Relaxed surfaces of CaY3O2N2 (R-3m)

Miller indices refer to the conventional cell with roughly a = 3.4 Å, c = 33.5 Å. A slab's termination, or an adsorbate's site, needn't be the most stable one. Unless it was free, the lattice is the bulk crystal's, which may come from another functional.

A (0001) slab (2 Ca, 4 N, 4 O and 6 Y atoms), relaxed in r2SCAN:
16
Lattice="3.4292 0 0 0 5.9396 0 0 0 26.4856" pbc="T T F"
Ca 0 5.724 7.78
O 1.715 0.797 9.06
O 0 4.082 9.276
Y 0 2.021 10.347
Y 1.715 4.934 10.518
N 0 0.019 11.829
N 1.715 2.936 11.76
Y 1.715 0.99 13.243
Y 0 3.96 13.243
N 0 1.961 14.657
N 1.715 4.983 14.726
Y 1.715 2.986 15.968
Y 0 5.898 16.139
O 0 3.837 17.21
O 1.715 1.182 17.426
Ca 0 2.195 18.706

A (0001) slab (1 Ca, 2 N, 2 O and 3 Y atoms), relaxed in r2SCAN with the first 4 atoms held:
8
Lattice="3.4292 0 0 -1.7146 2.9698 0 0 0 25.113" pbc="T T F"
Y 0 1.98 10.505
N 0 0 11.764
Y 1.715 0.99 13.243
N 0 1.98 14.721
Ca 0 0 7.59
O 1.715 0.99 9.051
Y 0 0 16.329
O 1.715 0.99 17.121

A (01-18) slab (5 Ca, 10 N, 10 O and 15 Y atoms), relaxed in r2SCAN:
40
Lattice="3.4292 0 0 0 13.7053 0 0 0 25.0878" pbc="T T F"
Y 0 0.042 7.745
N 1.715 1.668 7.714
Y 0 3.395 7.745
Y 0 6.803 7.712
Ca 0 10.249 7.655
N 1.715 5.224 7.789
O 1.715 11.947 7.796
O 1.715 8.502 7.852
N 0 13.633 10.035
Y 1.715 1.693 10.135
N 0 3.467 10.101
Y 1.715 5.081 10.106
O 0 6.844 10.077
Ca 1.715 8.573 10.138
O 0 10.255 10.111
Y 1.715 12.012 10.138
Y 0 3.362 12.509
O 1.715 5.159 12.536
Ca 0 6.841 12.544
N 1.715 11.918 12.511
Y 0 13.694 12.544
N 1.715 1.764 12.576
O 1.715 8.524 12.552
Y 0 10.321 12.578
Y 1.715 1.67 14.95
Ca 1.715 5.109 14.95
O 0 3.427 14.977
O 0 6.838 15.011
Y 1.715 8.601 14.982
N 0 10.216 14.987
Y 1.715 11.989 14.953
N 0 0.049 15.053
O 1.715 5.18 17.236
O 1.715 1.735 17.292
N 1.715 8.458 17.298
Y 0 10.287 17.343
Y 0 13.64 17.343
Ca 0 3.433 17.432
Y 0 6.879 17.376
N 1.715 12.014 17.373

A (0 1 -1 11) slab (10 Ca, 20 N, 20 O and 30 Y atoms), relaxed in r2SCAN:
80
Lattice="6.8584 0 0 1.7146 15.6107 0 0 0 25.9398" pbc="T T F"
Ca 6.858 0.369 7.466
O 1.566 1.904 8.032
O 5.292 1.904 8.032
Y 3.429 3.386 8.222
Y 6.859 3.537 8.292
N 1.741 5.121 8.505
N 5.117 5.121 8.505
Y 3.429 6.738 8.768
Y 6.858 6.785 8.78
N 1.709 8.554 9.104
N 5.15 8.556 9.103
Y 3.423 10.114 9.265
Y 6.865 10.126 9.272
O 5.144 11.754 9.644
O 1.716 11.726 9.694
Ca 3.442 13.487 9.65
Ca 6.845 13.492 9.651
O 1.714 15.225 9.97
O 5.144 15.127 10.165
Y 1.726 1.318 10.267
Y 5.132 1.319 10.268
N 3.429 2.948 10.47
N 6.858 2.974 10.534
Y 1.723 4.693 10.877
Y 5.135 4.694 10.877
N 3.429 6.451 11.133
N 6.859 6.461 11.111
Y 1.717 8.039 11.368
Y 5.141 8.042 11.366
O 3.434 9.794 11.592
O 6.854 9.796 11.603
Ca 1.714 11.485 11.926
Ca 5.144 11.49 11.912
O 3.42 13.14 12.169
O 6.867 13.141 12.168
Y 1.714 14.893 12.428
Y 5.144 14.887 12.437
N 1.713 0.877 12.641
N 5.146 0.877 12.641
Y 3.429 2.625 12.977
Y 6.858 2.628 12.962
N 1.717 4.375 13.299
N 5.142 4.375 13.299
Y 3.429 5.97 13.511
Y 6.858 5.976 13.502
O 1.724 7.723 13.771
O 5.135 7.722 13.772
Ca 3.43 9.378 14.014
Ca 6.858 9.374 14.028
O 1.71 11.069 14.348
O 5.149 11.067 14.337
Y 3.427 12.825 14.571
Y 6.861 12.822 14.574
N 1.715 14.413 14.807
N 5.144 14.402 14.829
Y 1.706 0.559 15.063
Y 5.153 0.559 15.063
N 3.429 2.279 15.406
N 6.859 2.305 15.47
Y 1.703 3.935 15.672
Y 5.156 3.934 15.672
O 6.859 5.737 15.775
O 3.43 5.638 15.969
O 3.428 9.137 16.246
Ca 1.702 7.376 16.289
Ca 5.157 7.372 16.289
O 6.859 9.109 16.296
Y 1.721 10.749 16.674
Y 5.137 10.737 16.668
N 3.435 12.309 16.836
N 6.852 12.307 16.837
Y 1.715 14.125 17.171
Y 5.144 14.079 17.159
N 1.688 0.132 17.435
N 5.171 0.132 17.435
Y 3.429 1.716 17.648
Y 6.859 1.867 17.718
O 1.863 3.349 17.907
O 4.996 3.349 17.907
Ca 3.429 4.884 18.474

A (01-15) slab (8 Ca, 16 N, 16 O and 24 Y atoms), relaxed in r2SCAN:
64
Lattice="6.8584 0 0 1.7146 12.2318 0 0 0 26.1631" pbc="T T F"
Ca 1.713 11.831 7.528
O 3.286 10.3 8.175
O 7.002 10.299 8.173
Y 1.715 8.719 8.441
Y 5.143 8.909 8.379
N 3.472 7.243 8.785
N 6.818 7.239 8.787
Y 1.71 5.471 9.079
Y 5.147 5.53 9.062
N 3.423 3.833 9.387
N 6.864 3.861 9.417
Y 1.726 2.25 9.65
Y 5.135 2.268 9.638
O 6.86 0.431 10.009
O 3.427 0.545 10.159
Ca 3.455 11.098 10.308
Ca 6.831 11.103 10.305
O 5.145 9.355 10.647
O 1.714 9.296 10.716
Y 3.435 7.609 11.068
Y 6.852 7.61 11.069
N 1.717 6.043 11.377
N 5.142 6.05 11.399
Y 3.434 4.305 11.742
Y 6.854 4.296 11.742
N 1.706 2.56 11.997
N 5.153 2.561 11.989
Y 3.43 1.024 12.384
Y 6.858 1.009 12.366
O 3.428 11.477 12.742
O 6.86 11.479 12.741
Ca 1.715 9.824 13.07
Ca 5.144 9.833 13.093
O 3.431 8.179 13.422
O 6.857 8.178 13.422
Y 1.714 6.401 13.779
Y 5.144 6.415 13.797
N 3.438 4.865 14.167
N 6.849 4.864 14.174
Y 1.71 3.12 14.421
Y 5.149 3.129 14.421
N 3.427 1.382 14.786
N 6.861 1.374 14.764
Y 3.423 12.047 15.095
Y 6.864 12.046 15.094
O 5.145 10.361 15.447
O 1.714 10.301 15.516
Ca 3.403 8.558 15.855
Ca 6.886 8.553 15.859
O 1.717 6.879 16.004
O 5.142 6.994 16.154
Y 3.418 5.175 16.514
Y 6.868 5.157 16.526
N 5.139 3.564 16.746
N 1.721 3.592 16.776
Y 6.855 1.895 17.101
Y 3.434 1.954 17.085
N 1.672 0.182 17.378
N 5.184 0.185 17.376
Y 5.143 10.938 17.722
Y 1.715 10.748 17.784
O 3.573 9.357 17.989
O 6.715 9.357 17.99
Ca 5.146 7.826 18.636
